Relaxed structures from a DFT study of these cases:
- a 2-atom Ni cluster on TiN(111), with a full layer of NH in the places of the next N
- a single Ni adatom on TiN(111), with a full layer of NH in the places of the next N
- a 3-atom Ni cluster on TiN(111), with a full layer of NH in the places of the next N
- a 4-atom Ni cluster on TiN(111), with a full layer of NH in the places of the next N
- a 5-atom Ni cluster on TiN(111), with a full layer of NH in the places of the next N
- a 6-atom Ni cluster on TiN(111), with a full layer of NH in the places of the next N

They can include metastable forms and reference structures, such as a clean host or a free molecule. Learned potentials proposed many of the starting structures, and made any amorphous part.

A slab (H12N48Ni5O12Ti48, net moment 4.2 μB), relaxed in r2SCAN+rVV10 with the first 48 atoms held:
125
Lattice="10.3475 0 0 -5.1737 8.9612 0 0 0 28.9" pbc="T T F"
O 1.725 0 2
O 6.898 0 2
O -0.862 1.494 2
O 4.311 1.494 2
O 1.725 2.987 2
O 6.898 2.987 2
O -0.862 4.481 2
O 4.311 4.481 2
O -3.449 5.974 2
O 1.725 5.974 2
O -0.862 7.468 2
O 4.311 7.468 2
Ti 3.449 0 2.95
Ti 8.623 0 2.95
Ti 0.862 1.494 2.95
Ti 6.036 1.494 2.95
Ti -1.725 2.987 2.95
Ti 3.449 2.987 2.95
Ti 0.862 4.481 2.95
Ti 6.036 4.481 2.95
Ti -1.725 5.974 2.95
Ti 3.449 5.974 2.95
Ti -4.312 7.468 2.95
Ti 0.862 7.468 2.95
N 0 0 4.17
N 5.174 0 4.17
N 2.587 1.494 4.17
N 7.761 1.494 4.17
N 0 2.987 4.17
N 5.174 2.987 4.17
N -2.587 4.481 4.17
N 2.587 4.481 4.17
N 0 5.974 4.17
N 5.174 5.974 4.17
N -2.587 7.468 4.17
N 2.587 7.468 4.17
Ti 1.725 0 5.389
Ti 6.898 0 5.389
Ti -0.862 1.494 5.389
Ti 4.311 1.494 5.389
Ti 1.725 2.987 5.389
Ti 6.898 2.987 5.389
Ti -0.862 4.481 5.389
Ti 4.311 4.481 5.389
Ti -3.449 5.974 5.389
Ti 1.725 5.974 5.389
Ti -0.862 7.468 5.389
Ti 4.311 7.468 5.389
N 8.618 0.011 6.616
N 0.861 1.493 6.612
N 6.034 1.491 6.61
N -1.719 2.99 6.614
N 3.448 2.98 6.609
N 0.875 4.477 6.615
N 6.035 4.482 6.611
N -1.722 5.974 6.608
N 3.45 5.976 6.607
N 0.864 7.467 6.607
N 6.03 7.473 6.611
N -1.732 8.951 6.611
Ti -0.005 0.009 7.844
Ti 2.591 1.491 7.826
Ti 0.003 2.977 7.84
Ti 5.162 2.967 7.821
Ti -2.57 4.49 7.819
Ti 0 5.974 7.819
Ti 5.159 5.999 7.831
Ti 2.587 7.454 7.818
Ti -0.005 8.955 7.817
Ti 7.751 1.52 7.864
Ti 2.625 4.476 7.852
Ti -2.603 7.44 7.851
N 6.886 0.014 9.039
N 6.905 2.99 9.039
N 4.316 4.479 9.045
N -3.453 5.98 9.049
N 1.75 5.979 9.047
N -0.867 7.446 9.044
N -0.869 1.521 9.084
N 4.297 1.471 9.057
N 1.754 2.974 9.051
N -0.845 4.475 9.061
N 4.293 7.488 9.06
N -3.474 8.951 9.052
Ti 6.045 4.469 10.049
Ti 0.921 4.498 10.219
Ti -1.758 8.916 10.245
Ti 8.603 0.021 10.259
Ti 0.873 1.509 10.302
Ti 5.958 1.5 10.283
Ti 3.448 2.936 10.316
Ti -1.696 3.047 10.316
Ti -1.677 5.955 10.3
Ti 3.46 6.033 10.312
Ti 0.863 7.479 10.269
Ti 5.988 7.485 10.286
N 0.065 5.98 11.341
N -0.029 8.911 11.341
N -0.011 0.062 11.44
N 2.558 1.442 11.366
N 0.082 3.012 11.412
N 2.625 4.485 11.444
N -2.608 7.442 11.445
N 2.545 7.514 11.359
N 7.663 1.438 11.457
N 4.988 2.632 11.806
N -2.19 4.509 11.757
N 4.962 6.318 11.799
Ni 4.619 4.472 12.009
Ni 6.744 5.735 12.006
Ni 6.781 3.24 12.104
H 7.278 0.936 12.262
H 0.304 3.407 12.329
H -4.881 8.665 12.344
H 2.525 1.446 12.381
Ni 9.371 1.61 12.371
H 2.268 4.523 12.397
H 0.082 6.008 12.357
H 2.542 7.525 12.375
H -2.393 7.774 12.384
H -0.058 8.898 12.357
H 4.603 2.042 12.542
H -1.521 4.513 12.526
H 4.587 6.898 12.551
Ni 8.418 2.355 14.209

A slab (H12N48Ni5O12Ti48, net moment 5.8 μB), relaxed in r2SCAN+rVV10 with the first 48 atoms held:
125
Lattice="10.3475 0 0 -5.1737 8.9612 0 0 0 28.9" pbc="T T F"
O 1.725 0 2
O 6.898 0 2
O -0.862 1.494 2
O 4.311 1.494 2
O 1.725 2.987 2
O 6.898 2.987 2
O -0.862 4.481 2
O 4.311 4.481 2
O -3.449 5.974 2
O 1.725 5.974 2
O -0.862 7.468 2
O 4.311 7.468 2
Ti 3.449 0 2.95
Ti 8.623 0 2.95
Ti 0.862 1.494 2.95
Ti 6.036 1.494 2.95
Ti -1.725 2.987 2.95
Ti 3.449 2.987 2.95
Ti 0.862 4.481 2.95
Ti 6.036 4.481 2.95
Ti -1.725 5.974 2.95
Ti 3.449 5.974 2.95
Ti -4.312 7.468 2.95
Ti 0.862 7.468 2.95
N 0 0 4.17
N 5.174 0 4.17
N 2.587 1.494 4.17
N 7.761 1.494 4.17
N 0 2.987 4.17
N 5.174 2.987 4.17
N -2.587 4.481 4.17
N 2.587 4.481 4.17
N 0 5.974 4.17
N 5.174 5.974 4.17
N -2.587 7.468 4.17
N 2.587 7.468 4.17
Ti 1.725 0 5.389
Ti 6.898 0 5.389
Ti -0.862 1.494 5.389
Ti 4.311 1.494 5.389
Ti 1.725 2.987 5.389
Ti 6.898 2.987 5.389
Ti -0.862 4.481 5.389
Ti 4.311 4.481 5.389
Ti -3.449 5.974 5.389
Ti 1.725 5.974 5.389
Ti -0.862 7.468 5.389
Ti 4.311 7.468 5.389
N 3.447 0.003 6.617
N 0.865 1.494 6.611
N 6.039 1.494 6.618
N -1.721 2.984 6.609
N 3.448 2.986 6.611
N 0.859 4.482 6.608
N 6.035 4.48 6.604
N -1.724 5.977 6.61
N 3.448 5.975 6.606
N -4.31 7.467 6.608
N 0.862 7.466 6.618
N 3.453 8.96 6.61
Ti 0.014 0.001 7.835
Ti 2.583 1.508 7.848
Ti 7.784 1.485 7.834
Ti 0.006 2.989 7.835
Ti 5.164 2.996 7.829
Ti 2.579 4.487 7.821
Ti 7.757 4.473 7.81
Ti -0.013 5.964 7.839
Ti 5.172 5.968 7.823
Ti -2.59 7.461 7.84
Ti 2.605 7.473 7.833
Ti 5.174 0.001 7.852
N 6.9 2.978 9.036
N 4.303 4.485 9.046
N -3.443 5.964 9.043
N 1.72 5.983 9.042
N 1.735 0.003 9.059
N 6.915 0.001 9.057
N -0.855 1.482 9.059
N 4.302 1.499 9.062
N 1.729 2.992 9.063
N -0.869 4.473 9.052
N -0.877 7.472 9.064
N 4.312 7.477 9.052
Ti -1.705 3.007 10.243
Ti 6.058 4.503 10.244
Ti 3.462 5.96 10.241
Ti 6.001 7.473 10.234
Ti 3.419 0.005 10.278
Ti 8.622 -0.001 10.328
Ti 0.82 1.481 10.257
Ti 6.051 1.518 10.253
Ti 3.468 3.022 10.268
Ti 0.889 4.456 10.255
Ti -1.717 5.946 10.282
Ti 0.882 7.447 10.259
N 0.001 8.958 11.254
N 0.005 2.984 11.369
N 5.194 3.051 11.424
N 2.588 4.491 11.369
N 7.761 4.468 11.361
N 5.175 5.98 11.351
N -5.168 8.951 11.372
N 7.738 1.46 11.458
N 0.003 5.962 11.45
N -2.613 7.419 11.47
N 2.566 7.497 11.457
N 2.591 1.502 11.606
H 2.062 2.161 12.183
Ni 4.529 1.499 12.349
H 7.962 1.945 12.326
H 5.458 3.522 12.293
H 0.302 5.488 12.303
H 2.796 7.046 12.341
H -3.16 7.081 12.266
Ni -0.781 7.57 12.327
H -0.062 2.988 12.384
H -2.563 4.49 12.377
H 2.655 4.49 12.384
H 5.138 5.975 12.367
H 5.148 8.945 12.388
Ni 6.604 0.022 12.531
Ni 2.773 0.134 13.066
Ni 4.832 0.071 14.152
H -2.059 8.49 14.478

A slab (H12N48Ni5O12Ti48, net moment 2.2 μB), relaxed in RPBE with the first 48 atoms held:
125
Lattice="10.3475 0 0 -5.1737 8.9612 0 0 0 28.9" pbc="T T F"
O 1.725 0 2
O 6.898 0 2
O -0.862 1.494 2
O 4.311 1.494 2
O 1.725 2.987 2
O 6.898 2.987 2
O -0.862 4.481 2
O 4.311 4.481 2
O -3.449 5.974 2
O 1.725 5.974 2
O -0.862 7.468 2
O 4.311 7.468 2
Ti 3.449 0 2.95
Ti 8.623 0 2.95
Ti 0.862 1.494 2.95
Ti 6.036 1.494 2.95
Ti -1.725 2.987 2.95
Ti 3.449 2.987 2.95
Ti 0.862 4.481 2.95
Ti 6.036 4.481 2.95
Ti -1.725 5.974 2.95
Ti 3.449 5.974 2.95
Ti -4.312 7.468 2.95
Ti 0.862 7.468 2.95
N 0 0 4.17
N 5.174 0 4.17
N 2.587 1.494 4.17
N 7.761 1.494 4.17
N 0 2.987 4.17
N 5.174 2.987 4.17
N -2.587 4.481 4.17
N 2.587 4.481 4.17
N 0 5.974 4.17
N 5.174 5.974 4.17
N -2.587 7.468 4.17
N 2.587 7.468 4.17
Ti 1.725 0 5.389
Ti 6.898 0 5.389
Ti -0.862 1.494 5.389
Ti 4.311 1.494 5.389
Ti 1.725 2.987 5.389
Ti 6.898 2.987 5.389
Ti -0.862 4.481 5.389
Ti 4.311 4.481 5.389
Ti -3.449 5.974 5.389
Ti 1.725 5.974 5.389
Ti -0.862 7.468 5.389
Ti 4.311 7.468 5.389
N 6.034 1.485 6.645
N -1.715 2.988 6.649
N 3.445 2.976 6.641
N 0.873 4.478 6.649
N 6.036 4.48 6.639
N -1.715 5.973 6.641
N 3.444 5.982 6.641
N 0.863 7.466 6.646
N 6.028 7.479 6.645
N -1.73 8.951 6.644
N 8.617 0.012 6.652
N 0.861 1.494 6.65
Ti 10.334 0.011 7.905
Ti 2.596 1.486 7.887
Ti 7.751 1.524 7.932
Ti 0.001 2.982 7.907
Ti 5.162 2.963 7.863
Ti -2.57 4.489 7.867
Ti 2.627 4.478 7.907
Ti 0.004 5.973 7.886
Ti 5.162 5.992 7.86
Ti -2.604 7.433 7.904
Ti 2.586 7.465 7.889
Ti -0.008 8.955 7.883
N 6.891 0.025 9.134
N 4.297 1.47 9.137
N 1.756 2.972 9.126
N 6.901 2.994 9.115
N -0.843 4.472 9.148
N 4.316 4.48 9.11
N 1.755 5.981 9.126
N 6.894 5.976 9.115
N -0.87 7.436 9.125
N 4.29 7.497 9.14
N -3.474 8.946 9.124
N -0.87 1.527 9.17
Ti 6.035 4.477 10.094
Ti 0.948 4.502 10.313
Ti -1.763 8.897 10.337
Ti 8.591 0.069 10.405
Ti 0.872 1.508 10.399
Ti 5.956 1.47 10.366
Ti 3.443 2.911 10.403
Ti -1.671 3.059 10.432
Ti -1.658 5.943 10.406
Ti 3.458 6.056 10.399
Ti 0.866 7.477 10.369
Ti 5.986 7.486 10.353
N 0.014 0.027 11.535
N 2.557 1.431 11.486
N 0.08 3.012 11.54
N 0.071 5.975 11.472
N 2.549 7.519 11.492
N -0.036 8.904 11.469
N 2.638 4.485 11.594
N -2.614 7.419 11.595
N 7.653 1.479 11.733
N 4.965 2.636 11.968
N -2.197 4.483 11.976
N 4.966 6.306 11.962
Ni 4.591 4.473 12.142
Ni 6.749 5.735 12.143
Ni 6.736 3.249 12.168
H 7.259 0.997 12.548
H 2.523 1.424 12.507
H 0.325 3.399 12.458
H 0.097 6.001 12.493
H 2.547 7.531 12.514
H -2.415 7.762 12.54
H -4.863 8.656 12.46
H -0.071 8.876 12.489
Ni 9.47 1.517 12.564
H 2.276 4.515 12.551
H 4.614 2.042 12.727
H 4.61 6.887 12.73
H -1.55 4.464 12.774
Ni -0.781 1.52 14.771

A slab (H12N48Ni6O12Ti48, net moment 6.5 μB), relaxed in r2SCAN+rVV10 with the first 48 atoms held:
126
Lattice="10.3475 0 0 -5.1737 8.9612 0 0 0 28.9" pbc="T T F"
O 1.725 0 2
O 6.898 0 2
O -0.862 1.494 2
O 4.311 1.494 2
O 1.725 2.987 2
O 6.898 2.987 2
O -0.862 4.481 2
O 4.311 4.481 2
O -3.449 5.974 2
O 1.725 5.974 2
O -0.862 7.468 2
O 4.311 7.468 2
Ti 3.449 0 2.95
Ti 8.623 0 2.95
Ti 0.862 1.494 2.95
Ti 6.036 1.494 2.95
Ti -1.725 2.987 2.95
Ti 3.449 2.987 2.95
Ti 0.862 4.481 2.95
Ti 6.036 4.481 2.95
Ti -1.725 5.974 2.95
Ti 3.449 5.974 2.95
Ti -4.312 7.468 2.95
Ti 0.862 7.468 2.95
N 0 0 4.17
N 5.174 0 4.17
N 2.587 1.494 4.17
N 7.761 1.494 4.17
N 0 2.987 4.17
N 5.174 2.987 4.17
N -2.587 4.481 4.17
N 2.587 4.481 4.17
N 0 5.974 4.17
N 5.174 5.974 4.17
N -2.587 7.468 4.17
N 2.587 7.468 4.17
Ti 1.725 0 5.389
Ti 6.898 0 5.389
Ti -0.862 1.494 5.389
Ti 4.311 1.494 5.389
Ti 1.725 2.987 5.389
Ti 6.898 2.987 5.389
Ti -0.862 4.481 5.389
Ti 4.311 4.481 5.389
Ti -3.449 5.974 5.389
Ti 1.725 5.974 5.389
Ti -0.862 7.468 5.389
Ti 4.311 7.468 5.389
N 3.446 0 6.61
N 8.628 0 6.61
N 0.864 1.494 6.609
N 6.037 1.494 6.608
N -1.723 2.987 6.607
N 3.447 2.988 6.608
N 0.862 4.48 6.608
N 6.035 4.481 6.608
N -1.726 5.974 6.608
N 3.451 5.974 6.607
N -4.31 7.467 6.609
N 0.863 7.467 6.608
Ti 0.016 0 7.838
Ti 5.177 0.001 7.825
Ti 2.59 1.499 7.837
Ti 7.766 1.493 7.827
Ti 0 2.987 7.825
Ti 5.17 2.991 7.824
Ti 2.584 4.489 7.832
Ti 7.757 4.473 7.832
Ti -0.003 5.97 7.824
Ti 5.174 5.974 7.825
Ti -2.584 7.463 7.837
Ti 2.592 7.468 7.827
N 6.895 0 9.044
N -0.864 1.497 9.047
N 4.316 1.486 9.045
N 1.721 2.988 9.047
N 6.9 2.987 9.047
N -0.864 4.488 9.05
N 4.309 4.473 9.05
N 1.726 5.975 9.047
N 6.895 5.973 9.046
N -0.858 7.475 9.045
N 4.31 7.464 9.047
N 1.733 0 9.062
Ti 6.048 1.512 10.242
Ti 0.874 7.451 10.24
Ti 3.426 0.001 10.257
Ti 8.614 0 10.264
Ti 0.843 1.497 10.285
Ti -1.716 3.004 10.281
Ti 3.449 2.974 10.261
Ti 0.878 4.475 10.268
Ti 6.051 4.486 10.268
Ti -1.726 5.988 10.261
Ti 3.457 5.958 10.283
Ti 6.017 7.464 10.285
N 5.268 0 11.425
N 10.311 0 11.353
N 2.551 1.492 11.401
N 7.756 1.503 11.391
N -0.003 2.999 11.366
N 5.183 2.961 11.414
N -2.575 4.501 11.356
N 2.598 4.46 11.356
N 0.009 6 11.416
N 5.171 5.963 11.365
N -2.622 7.468 11.399
N 2.582 7.458 11.389
H 4.438 0.004 12.128
H 2.624 1.946 12.331
H 4.964 3.353 12.334
H -0.22 5.598 12.329
H -2.548 7.027 12.336
H 0.017 0 12.369
H 8.105 1.455 12.353
H 0.033 2.978 12.381
H 7.733 4.441 12.37
H 2.562 4.522 12.37
H 5.206 5.984 12.381
H 2.922 7.521 12.354
Ni 0.767 7.543 12.747
Ni 5.95 1.412 12.752
Ni -2.35 8.96 12.797
Ni 4.211 1.155 14.269
Ni -0.967 7.799 14.269
Ni 1.052 8.954 14.544

A slab (H12N48Ni6O12Ti48, net moment 5.3 μB), relaxed in r2SCAN+rVV10 with the first 48 atoms held:
126
Lattice="10.3475 0 0 -5.1737 8.9612 0 0 0 28.9" pbc="T T F"
O 1.725 0 2
O 6.898 0 2
O -0.862 1.494 2
O 4.311 1.494 2
O 1.725 2.987 2
O 6.898 2.987 2
O -0.862 4.481 2
O 4.311 4.481 2
O -3.449 5.974 2
O 1.725 5.974 2
O -0.862 7.468 2
O 4.311 7.468 2
Ti 3.449 0 2.95
Ti 8.623 0 2.95
Ti 0.862 1.494 2.95
Ti 6.036 1.494 2.95
Ti -1.725 2.987 2.95
Ti 3.449 2.987 2.95
Ti 0.862 4.481 2.95
Ti 6.036 4.481 2.95
Ti -1.725 5.974 2.95
Ti 3.449 5.974 2.95
Ti -4.312 7.468 2.95
Ti 0.862 7.468 2.95
N 0 0 4.17
N 5.174 0 4.17
N 2.587 1.494 4.17
N 7.761 1.494 4.17
N 0 2.987 4.17
N 5.174 2.987 4.17
N -2.587 4.481 4.17
N 2.587 4.481 4.17
N 0 5.974 4.17
N 5.174 5.974 4.17
N -2.587 7.468 4.17
N 2.587 7.468 4.17
Ti 1.725 0 5.389
Ti 6.898 0 5.389
Ti -0.862 1.494 5.389
Ti 4.311 1.494 5.389
Ti 1.725 2.987 5.389
Ti 6.898 2.987 5.389
Ti -0.862 4.481 5.389
Ti 4.311 4.481 5.389
Ti -3.449 5.974 5.389
Ti 1.725 5.974 5.389
Ti -0.862 7.468 5.389
Ti 4.311 7.468 5.389
N 0.859 1.494 6.605
N 6.037 1.494 6.601
N -1.725 2.988 6.608
N 3.449 2.988 6.601
N 0.862 4.48 6.608
N 6.038 4.484 6.605
N -1.723 5.974 6.608
N 3.45 5.975 6.608
N -4.312 7.469 6.608
N 0.864 7.465 6.605
N -1.725 8.96 6.601
N 3.449 8.96 6.608
Ti 10.343 0.001 7.824
Ti 2.584 1.493 7.806
Ti 7.759 1.493 7.817
Ti -0.004 2.986 7.824
Ti 5.175 2.989 7.805
Ti -2.586 4.485 7.824
Ti 2.587 4.479 7.817
Ti 0.003 5.971 7.824
Ti 5.177 5.977 7.824
Ti -2.586 7.469 7.817
Ti 2.588 7.463 7.824
Ti 0.001 8.959 7.806
N 4.311 1.494 9.022
N 1.722 2.988 9.039
N 6.901 2.989 9.039
N 4.312 4.484 9.039
N -0.862 7.465 9.039
N -3.452 8.96 9.039
N 1.727 8.959 9.039
N -0.863 1.494 9.052
N -0.862 4.481 9.055
N -3.449 5.974 9.052
N 1.725 5.974 9.052
N 4.311 7.468 9.054
Ti 3.451 0.004 10.261
Ti 8.629 0.008 10.299
Ti 0.882 1.494 10.286
Ti 6.032 1.494 10.261
Ti -1.718 2.98 10.299
Ti 3.452 2.984 10.262
Ti 0.866 4.49 10.299
Ti 6.026 4.464 10.285
Ti -1.733 5.973 10.299
Ti 3.44 5.976 10.299
Ti 0.852 7.485 10.287
Ti 6.039 7.459 10.299
N 0.009 0 11.349
N 5.17 0.006 11.323
N 2.594 1.494 11.323
N 7.756 1.494 11.338
N 0.009 2.987 11.349
N 5.17 2.981 11.322
N 2.589 4.477 11.338
N 7.756 4.473 11.349
N -0.005 5.982 11.349
N 5.169 5.966 11.349
N -2.585 7.471 11.339
N 2.582 7.476 11.349
H 0.05 0.024 12.365
H 5.127 0.068 12.359
H 2.666 1.488 12.359
H 7.546 1.495 12.352
H 5.14 2.924 12.359
H 0.053 2.965 12.365
H 2.697 4.295 12.353
H 7.71 4.446 12.365
H 5.168 5.914 12.364
H -0.004 6.029 12.365
H 2.543 7.502 12.365
H -2.485 7.648 12.353
Ni 6.894 1.582 14.405
Ni 3.043 3.779 14.41
Ni -2.107 8.307 14.394
Ni 5.013 0.409 14.515
Ni 2.991 1.561 14.515
Ni 4.999 2.735 14.518

A slab (H12N48Ni6O12Ti48, net moment 4.8 μB), relaxed in r2SCAN+rVV10 with the first 48 atoms held:
126
Lattice="10.3475 0 0 -5.1737 8.9612 0 0 0 28.9" pbc="T T F"
O 1.725 0 2
O 6.898 0 2
O -0.862 1.494 2
O 4.311 1.494 2
O 1.725 2.987 2
O 6.898 2.987 2
O -0.862 4.481 2
O 4.311 4.481 2
O -3.449 5.974 2
O 1.725 5.974 2
O -0.862 7.468 2
O 4.311 7.468 2
Ti 3.449 0 2.95
Ti 8.623 0 2.95
Ti 0.862 1.494 2.95
Ti 6.036 1.494 2.95
Ti -1.725 2.987 2.95
Ti 3.449 2.987 2.95
Ti 0.862 4.481 2.95
Ti 6.036 4.481 2.95
Ti -1.725 5.974 2.95
Ti 3.449 5.974 2.95
Ti -4.312 7.468 2.95
Ti 0.862 7.468 2.95
N 0 0 4.17
N 5.174 0 4.17
N 2.587 1.494 4.17
N 7.761 1.494 4.17
N 0 2.987 4.17
N 5.174 2.987 4.17
N -2.587 4.481 4.17
N 2.587 4.481 4.17
N 0 5.974 4.17
N 5.174 5.974 4.17
N -2.587 7.468 4.17
N 2.587 7.468 4.17
Ti 1.725 0 5.389
Ti 6.898 0 5.389
Ti -0.862 1.494 5.389
Ti 4.311 1.494 5.389
Ti 1.725 2.987 5.389
Ti 6.898 2.987 5.389
Ti -0.862 4.481 5.389
Ti 4.311 4.481 5.389
Ti -3.449 5.974 5.389
Ti 1.725 5.974 5.389
Ti -0.862 7.468 5.389
Ti 4.311 7.468 5.389
N 8.626 0.003 6.61
N 0.873 1.497 6.614
N 6.036 1.492 6.611
N -1.721 2.984 6.616
N 3.45 2.994 6.606
N 0.861 4.479 6.614
N 6.035 4.484 6.612
N -1.731 5.961 6.618
N 3.443 5.986 6.611
N -4.311 7.471 6.608
N 0.857 7.461 6.611
N -1.725 8.957 6.606
Ti -0.002 0.003 7.825
Ti 2.626 1.498 7.845
Ti 7.777 1.485 7.827
Ti 5.162 3.008 7.821
Ti 2.596 4.484 7.822
Ti -0.005 5.969 7.838
Ti 5.17 5.982 7.819
Ti -2.591 7.477 7.82
Ti -0.015 8.935 7.826
Ti -0.004 2.992 7.851
Ti 7.75 4.45 7.879
Ti 2.569 7.495 7.853
N 4.314 1.495 9.038
N 1.754 3.001 9.041
N 6.902 2.979 9.046
N 1.705 5.988 9.049
N 6.891 5.96 9.046
N 4.304 7.497 9.049
N -3.423 8.955 9.043
N 1.722 8.954 9.046
N -0.847 1.499 9.071
N -0.872 4.452 9.089
N 4.297 4.506 9.058
N -0.88 7.441 9.06
Ti 6.035 1.492 10.038
Ti 0.926 1.471 10.208
Ti 3.423 6.021 10.25
Ti 8.676 0.021 10.309
Ti 8.653 2.922 10.346
Ti 3.441 3.043 10.308
Ti 0.881 4.477 10.28
Ti 5.971 4.488 10.266
Ti -1.74 5.947 10.274
Ti -4.304 7.453 10.267
Ti 0.824 7.464 10.284
Ti -1.716 8.9 10.305
N 5.152 6.024 11.345
N -5.102 8.959 11.349
N 2.617 1.489 11.438
N 0.089 2.981 11.384
N 2.559 4.534 11.364
N 0.001 5.925 11.423
N -2.622 7.424 11.364
N 7.698 4.519 11.497
N 2.568 7.501 11.452
N 4.979 3.333 11.767
N -0.197 8.621 11.784
N 8.187 1.484 11.907
Ni 6.754 0.255 12.035
Ni 4.597 1.497 12.003
Ni 6.73 2.717 12.098
H 0.361 2.572 12.284
H 7.318 4.968 12.334
H 0.31 6.276 12.328
H 2.259 1.446 12.392
H 2.503 4.527 12.379
H 5.128 6.039 12.361
H 2.778 7.159 12.389
H -2.617 7.405 12.381
H -5.008 8.877 12.359
H 9.02 1.224 12.488
H 4.624 3.945 12.501
Ni -0.887 4.383 12.453
H -0.566 8.033 12.533
Ni 8.577 2.645 13.617
Ni -1.082 4.428 14.707

A slab (H12N48Ni6O12Ti48, net moment 4.2 μB), relaxed in r2SCAN+rVV10 with the first 48 atoms held:
126
Lattice="10.3475 0 0 -5.1737 8.9612 0 0 0 28.9" pbc="T T F"
O 1.725 0 2
O 6.898 0 2
O -0.862 1.494 2
O 4.311 1.494 2
O 1.725 2.987 2
O 6.898 2.987 2
O -0.862 4.481 2
O 4.311 4.481 2
O -3.449 5.974 2
O 1.725 5.974 2
O -0.862 7.468 2
O 4.311 7.468 2
Ti 3.449 0 2.95
Ti 8.623 0 2.95
Ti 0.862 1.494 2.95
Ti 6.036 1.494 2.95
Ti -1.725 2.987 2.95
Ti 3.449 2.987 2.95
Ti 0.862 4.481 2.95
Ti 6.036 4.481 2.95
Ti -1.725 5.974 2.95
Ti 3.449 5.974 2.95
Ti -4.312 7.468 2.95
Ti 0.862 7.468 2.95
N 0 0 4.17
N 5.174 0 4.17
N 2.587 1.494 4.17
N 7.761 1.494 4.17
N 0 2.987 4.17
N 5.174 2.987 4.17
N -2.587 4.481 4.17
N 2.587 4.481 4.17
N 0 5.974 4.17
N 5.174 5.974 4.17
N -2.587 7.468 4.17
N 2.587 7.468 4.17
Ti 1.725 0 5.389
Ti 6.898 0 5.389
Ti -0.862 1.494 5.389
Ti 4.311 1.494 5.389
Ti 1.725 2.987 5.389
Ti 6.898 2.987 5.389
Ti -0.862 4.481 5.389
Ti 4.311 4.481 5.389
Ti -3.449 5.974 5.389
Ti 1.725 5.974 5.389
Ti -0.862 7.468 5.389
Ti 4.311 7.468 5.389
N 8.617 0 6.615
N 0.865 1.487 6.61
N 6.037 1.496 6.61
N -1.717 2.982 6.608
N 3.455 2.983 6.616
N 0.879 4.477 6.614
N 6.031 4.481 6.613
N -1.722 5.982 6.603
N 3.447 5.975 6.615
N 0.865 7.466 6.61
N 6.024 7.47 6.614
N -1.732 8.959 6.612
Ti 5.173 0 7.812
Ti 2.585 1.498 7.832
Ti 7.755 1.486 7.846
Ti 0.021 2.973 7.818
Ti -2.568 4.492 7.786
Ti 0.006 5.964 7.817
Ti 5.157 5.982 7.84
Ti -2.61 7.46 7.836
Ti 2.585 7.46 7.839
Ti 10.332 0.016 7.854
Ti 5.168 2.966 7.852
Ti 2.626 4.474 7.867
N 6.922 2.981 9.037
N -0.828 4.483 9.039
N -3.455 5.987 9.038
N -0.876 7.446 9.026
N 6.882 0.007 9.059
N -0.871 1.509 9.057
N 4.294 1.469 9.064
N 1.75 2.981 9.064
N 4.327 4.478 9.068
N 1.749 5.972 9.053
N 4.289 7.495 9.074
N -3.485 8.959 9.058
Ti 6.123 4.47 10.097
Ti -1.713 3.076 10.167
Ti 0.846 7.461 10.248
Ti -1.764 8.944 10.238
Ti 8.557 0.012 10.312
Ti 5.974 1.442 10.308
Ti 0.874 1.509 10.277
Ti 3.472 2.957 10.322
Ti 0.927 4.503 10.256
Ti -1.706 5.979 10.299
Ti 3.471 6.007 10.312
Ti 5.968 7.49 10.31
N -2.498 4.469 11.292
N -0.072 8.885 11.338
N 2.548 1.444 11.363
N 0.019 5.988 11.351
N -2.614 7.441 11.446
N 2.523 7.468 11.357
N -0.027 0.075 11.453
N 2.64 4.498 11.46
N 0.191 3.083 11.645
N 7.508 1.25 11.748
N 4.936 2.644 11.789
N 4.951 6.347 11.836
Ni 9.307 1.688 12.038
Ni 4.67 4.494 12.079
Ni 6.753 5.789 12.127
Ni 6.751 3.041 12.165
H 0.939 3.084 12.336
H 2.554 1.422 12.379
H 2.323 4.583 12.425
H 0.056 6.037 12.366
H 2.487 7.435 12.372
H -2.35 7.806 12.359
H -4.906 8.726 12.378
H -0.072 8.832 12.353
H 7.141 0.637 12.476
H 4.57 2.025 12.511
H 4.539 6.933 12.56
Ni -1.359 3.928 12.716
Ni 7.258 4.476 14.024
H -1.512 4.204 14.36
